Relaxed crystal structures

RbCaBi (Pnma), relaxed in r2SCAN+rVV10:
{"group": "Pnma", "cell": {"a": 9.4, "b": 5.41, "c": 9.22}, "sites": [["Rb", "4c", 0.0061, 0.25, 0.6638], ["Ca", "4c", 0.1432, 0.25, 0.0763], ["Bi", "4c", 0.3012, 0.25, 0.39]]}
